Relaxed point defects in Ca2BeAs2 (Ibam)

Each is one defect in a periodic cell, named by the atoms that it adds and removes. Nearby atoms may have rearranged, and its site needn't be the most stable one. Unless it was free, the lattice is the bulk crystal's, which may come from another functional.

One interstitial H atom (As20Be10Ca20H, charge +1), loosely relaxed in r2SCAN+rVV10:
51
Lattice="5.9792 -3.0591 -8.8467 -5.9792 -3.0591 -8.8467 5.9792 9.1774 -2.9489" pbc="T T T"
Be 5.953 3.038 -19.126
Ca 1.782 -1.706 -17.693
Ca 4.321 1.196 -17.674
Be 5.982 3.054 -16.216
As -1.313 -4.861 -14.747
Ca 1.684 -4.249 -14.671
As 1.344 -1.27 -14.74
Ca 4.333 -1.196 -14.724
Ca 1.672 1.842 -14.738
As 4.662 1.795 -14.743
As 7.302 4.309 -14.728
Ca 4.324 4.917 -14.726
Be 0.005 -0.016 -13.273
Be 5.969 3.052 -13.262
Ca 1.653 -1.876 -11.787
As 4.659 -1.802 -11.771
As -1.328 -1.267 -11.787
As 1.341 1.22 -11.789
Ca 4.328 1.18 -11.788
Ca -1.657 1.844 -11.801
As 7.308 1.803 -11.788
Ca 1.608 4.133 -11.777
As 4.617 4.314 -11.777
Ca 7.626 4.897 -11.781
As 10.634 4.852 -11.785
Be 0.005 -0.005 -10.327
Be 5.963 3.049 -10.314
As 1.347 4.866 -8.873
Ca -1.624 -1.838 -8.834
As -4.674 -1.731 -8.837
As 1.286 -1.287 -8.831
Ca 4.174 -1.274 -8.837
H 6.345 -0.452 -8.76
As -1.282 1.271 -8.837
As 4.701 1.724 -8.839
Ca 1.691 1.832 -8.831
As 7.301 4.329 -8.834
Ca 4.332 4.924 -8.84
Be 5.979 3.04 -7.358
Be 0.008 0.004 -7.34
Ca 1.661 -1.862 -5.87
As -1.318 -1.261 -5.876
Ca 4.33 1.181 -5.892
As 1.338 1.25 -5.885
Ca 1.667 4.262 -5.904
As 4.655 4.303 -5.899
Ca 4.312 7.293 -5.889
As 7.321 7.934 -5.84
Be -0.001 -0.008 -4.394
Ca 1.678 1.877 -3.005
Be -0.032 -0.004 -1.49

One interstitial H atom (As20Be10Ca20H, atomic moments summing to 0.4 μB), loosely relaxed in r2SCAN+rVV10:
51
Lattice="5.9792 -3.0591 -8.8467 -5.9792 -3.0591 -8.8467 5.9792 9.1774 -2.9489" pbc="T T T"
Be 5.956 2.978 -19.153
Ca 4.302 1.168 -17.683
H 0.476 -3.465 -16.747
Be 5.984 3.041 -16.223
Ca 1.61 -4.228 -14.791
As 7.305 4.314 -14.76
As -1.334 -4.906 -14.747
As 1.347 -1.22 -14.739
Ca 4.329 -1.206 -14.737
As 4.655 1.786 -14.746
Ca 1.664 1.858 -14.744
Ca 4.316 4.912 -14.741
Be 0.003 0.008 -13.273
Be 5.982 3.056 -13.282
Ca 1.663 -1.861 -11.805
As 4.654 -1.806 -11.789
As -1.324 -1.268 -11.811
Ca 4.322 1.196 -11.8
As 1.329 1.253 -11.787
Ca -1.663 1.845 -11.794
As 7.309 1.799 -11.806
Ca 1.661 4.204 -11.801
As 4.649 4.325 -11.808
As 10.628 4.833 -11.808
Ca 7.639 4.924 -11.802
Be 0.005 -0.007 -10.326
Be 5.975 3.071 -10.337
As -4.621 -1.861 -8.871
Ca -1.638 -1.859 -8.856
As 1.342 -1.261 -8.851
As 4.628 1.843 -8.876
As 7.303 4.325 -8.854
As 1.324 4.832 -8.851
Ca 4.312 4.93 -8.859
Ca 4.359 -1.178 -8.822
As -1.332 1.243 -8.845
Ca 7.609 1.202 -8.847
Ca 1.667 1.841 -8.837
Be 0.006 -0.003 -7.371
Be 5.974 3.075 -7.384
Ca 1.66 -1.866 -5.91
As -1.338 -1.255 -5.905
As 1.348 1.242 -5.896
Ca 4.372 1.171 -5.942
Ca 1.661 4.242 -5.907
As 4.651 4.317 -5.903
Ca 4.307 7.3 -5.92
As 7.306 7.912 -5.894
Be -0.002 -0.009 -4.425
Ca 1.665 1.857 -2.965
Be -0.034 -0.029 -1.493

One interstitial H atom (As48Be24Ca48H, charge -1), relaxed in r2SCAN+rVV10:
121
Lattice="-5.9792 -9.1774 8.8467 5.9792 9.1774 8.8467 -11.9585 6.1183 -5.8978" pbc="T T T"
Be -11.953 6.118 -4.411
As -10.615 4.832 -2.94
Ca -7.643 4.903 -2.949
Ca -10.292 7.965 -2.931
Be -6.019 3.046 -1.487
Be -11.921 6.089 -1.431
As -4.785 1.725 -0.052
Ca -7.69 1.184 -0.022
As -10.651 1.257 0.009
Ca -13.621 1.855 0.009
Ca -10.292 4.248 0.018
As -7.326 4.317 -0.011
Ca -7.622 7.294 0.009
As -10.603 7.372 0.036
As -7.31 10.438 0.003
Ca -1.714 1.902 0.082
Ca -4.184 4.702 0.109
Be -11.966 -0.009 1.487
Be -6.077 3.059 1.473
H -2.862 3.057 1.475
Be -11.958 6.113 1.491
Be -5.985 9.171 1.473
Ca -4.182 1.418 2.832
As -4.653 -1.749 2.926
Ca -7.633 -1.178 2.938
Ca -1.715 4.218 2.869
Ca -4.335 7.322 2.944
As -1.342 7.37 2.934
As -4.663 10.442 2.949
Ca -13.633 -1.853 2.959
As -16.616 -1.783 2.962
Ca -1.669 -1.831 2.968
As -10.634 -1.271 2.96
As -1.244 1.209 3.034
As -13.288 1.256 2.962
Ca -10.303 1.844 2.965
As -7.332 1.8 2.956
As -4.788 4.393 2.999
As -10.652 4.843 2.971
Ca -7.696 4.926 2.971
As -7.326 7.928 2.959
Ca -10.304 7.98 2.96
Ca -7.647 11.038 2.954
Be -5.969 -3.033 4.402
Be -11.957 -0.014 4.44
Be -6.023 3.064 4.431
Be -0.025 6.085 4.392
Be -5.99 9.176 4.427
As -10.63 -4.871 5.908
Ca -7.627 -4.894 5.901
As -4.625 -4.306 5.864
Ca -10.296 -1.887 5.931
As -7.301 -1.766 5.867
As -13.284 -1.276 5.908
As -1.32 -1.283 5.928
Ca -4.307 -1.157 5.851
Ca -7.649 1.21 5.897
As -10.636 1.254 5.913
Ca -13.626 1.843 5.908
As -4.651 1.817 5.885
Ca -1.645 1.848 5.895
Ca -10.316 4.263 5.923
As -7.345 4.324 5.928
Ca 1.656 4.259 5.893
As -1.336 4.842 5.884
Ca -4.325 4.903 5.888
Ca -7.653 7.323 5.906
As -10.641 7.387 5.909
As 1.317 7.372 5.884
As -4.66 7.911 5.903
Ca -1.666 7.958 5.879
As -7.311 10.445 5.902
Ca -4.323 11.026 5.894
As -1.355 10.96 5.865
Be -5.936 -3.017 7.324
Be -11.954 -0.019 7.389
Be -5.989 3.066 7.372
Be -0.013 6.111 7.358
Be -5.991 9.177 7.375
Ca -4.318 -4.903 8.834
As -7.222 -4.264 8.76
As -4.635 -1.769 8.836
Ca -7.644 -1.227 8.828
Ca -4.317 1.212 8.835
As -7.308 1.788 8.846
Ca -1.674 4.27 8.84
As 1.32 4.857 8.842
As -1.353 7.363 8.835
Ca 1.646 7.969 8.84
Ca -1.671 -1.856 8.859
As -10.631 -1.301 8.861
As -1.329 1.27 8.856
Ca -10.294 1.844 8.855
As -4.662 4.327 8.852
As -10.648 4.857 8.869
Ca -7.658 4.909 8.857
Ca -4.333 7.315 8.85
As -7.318 7.912 8.853
As 4.636 7.921 8.864
Ca -10.308 7.979 8.858
Be -5.971 -3.058 10.31
Be -0.012 0.003 10.336
Be -5.984 3.056 10.322
Be -0.005 6.131 10.318
As -4.652 -4.335 11.785
As -1.338 -1.262 11.811
Ca -4.325 -1.211 11.792
Ca -7.649 1.193 11.784
As -4.656 1.791 11.791
Ca -1.669 1.861 11.81
Ca -10.306 4.27 11.804
As -7.311 4.323 11.795
Ca 1.664 4.28 11.788
Ca -4.318 4.91 11.807
As -1.325 4.862 11.793
Be -0.014 0.007 13.291
Be -5.985 3.05 13.268
Ca -1.672 -1.847 14.761
Ca -4.325 1.205 14.751
As -1.338 1.276 14.759
Be -0.031 0.028 16.253
